Relaxed surfaces of C5Hf2B6Ta6 (P-6m2)

Miller indices refer to the conventional cell with roughly a = 3.1 Å, c = 23.4 Å. A slab's termination, or an adsorbate's site, needn't be the most stable one. Unless it was free, the lattice is the bulk crystal's, which may come from another functional.

A (0001) slab with B6C4Hf2Ta6 beyond the crystal's formula (B12C9Hf4Ta12), relaxed in r2SCAN:
37
Lattice="3.1312 0 0 -1.5656 2.7117 0 0 0 58.9442" pbc="T T F"
Hf 0 0 7.614
B 1.566 0.904 9.253
B 0 1.808 9.252
Ta 0 0 10.946
C 0 1.808 12.247
Ta 1.566 0.904 13.487
C 0 0 14.786
Ta 0 1.808 16.124
B 0 0 17.752
B 1.566 0.904 17.756
Ta 0 1.808 19.382
C 0 0 20.719
Ta 1.566 0.904 22.045
C 0 1.808 23.272
Ta 0 0 24.558
B 0 1.808 26.241
B 1.566 0.904 26.302
Hf 0 0 28.007
C 0 1.808 29.472
Hf 0 0 30.937
B 1.566 0.904 32.642
B 0 1.808 32.703
Ta 0 0 34.386
C 0 1.808 35.672
Ta 1.566 0.904 36.899
C 0 0 38.225
Ta 0 1.808 39.562
B 0 0 41.192
B 1.566 0.904 41.189
Ta 0 1.808 42.82
C 0 0 44.158
Ta 1.566 0.904 45.457
C 0 1.808 46.697
Ta 0 0 47.998
B 1.566 0.904 49.691
B 0 1.808 49.692
Hf 0 0 51.33

A (0001) slab with B6C3Ta6 beyond the crystal's formula (B24C18Hf6Ta24), relaxed in r2SCAN:
72
Lattice="3.1312 0 0 0 5.4235 0 0 0 58.9442" pbc="T T F"
Hf 0 5.418 7.669
B 1.566 0.959 9.193
B 0 1.815 9.193
B 0 3.593 9.233
B 1.566 4.449 9.174
Ta 0 0.005 10.934
Ta 1.566 2.695 10.946
C 0 1.804 12.215
C 1.566 4.522 12.216
Ta 1.566 0.913 13.454
Ta 0 3.607 13.463
C 0 0 14.78
C 1.566 2.715 14.782
Ta 0 1.808 16.117
Ta 1.566 4.521 16.118
B 0 0.001 17.75
B 1.566 0.904 17.747
B 1.566 2.714 17.75
B 0 3.617 17.748
Ta 0 1.81 19.379
Ta 1.566 4.522 19.38
C 0 0.002 20.717
C 1.566 2.714 20.717
Ta 1.566 0.905 22.044
Ta 0 3.616 22.044
C 0 1.809 23.27
C 1.566 4.521 23.27
Ta 0 0.002 24.557
Ta 1.566 2.714 24.557
B 0 1.81 26.24
B 1.566 4.521 26.24
B 1.566 0.906 26.302
B 0 3.618 26.302
Hf 0 0.002 28.007
Hf 1.566 2.714 28.007
C 0 1.809 29.472
C 1.566 4.521 29.472
Hf 0 0.002 30.937
Hf 1.566 2.714 30.937
B 1.566 0.906 32.642
B 0 3.618 32.642
B 0 1.81 32.704
B 1.566 4.521 32.704
Ta 0 0.002 34.387
Ta 1.566 2.714 34.387
C 0 1.809 35.674
C 1.566 4.521 35.674
Ta 1.566 0.905 36.901
Ta 0 3.616 36.901
C 0 0.002 38.227
C 1.566 2.714 38.227
Ta 0 1.81 39.565
Ta 1.566 4.522 39.564
B 0 0.001 41.194
B 1.566 0.904 41.197
B 1.566 2.714 41.194
B 0 3.617 41.196
Ta 0 1.808 42.827
Ta 1.566 4.521 42.826
C 0 0 44.164
C 1.566 2.715 44.162
Ta 1.566 0.913 45.49
Ta 0 3.607 45.481
C 0 1.804 46.729
C 1.566 4.522 46.728
Ta 0 0.005 48.01
Ta 1.566 2.695 47.999
B 0 3.593 49.711
B 1.566 0.959 49.751
B 0 1.815 49.751
B 1.566 4.449 49.77
Hf 0 5.418 51.275

A (0001) slab with B2 beyond the crystal's formula (B8C5Hf2Ta6), relaxed in r2SCAN:
21
Lattice="3.1312 0 0 -1.5656 2.7117 0 0 0 38.4388" pbc="T T F"
B 0 0 7.508
B 1.566 0.904 7.532
Ta 0 1.808 9.153
C 0 0 10.458
Ta 1.566 0.904 11.701
C 0 1.808 13.009
Ta 0 0 14.335
B 1.566 0.904 16.03
B 0 1.808 15.998
Hf 0 0 17.761
C 0 1.808 19.219
Hf 0 0 20.678
B 1.566 0.904 22.409
B 0 1.808 22.441
Ta 0 0 24.104
C 0 1.808 25.429
Ta 1.566 0.904 26.738
C 0 0 27.981
Ta 0 1.808 29.286
B 0 0 30.93
B 1.566 0.904 30.907
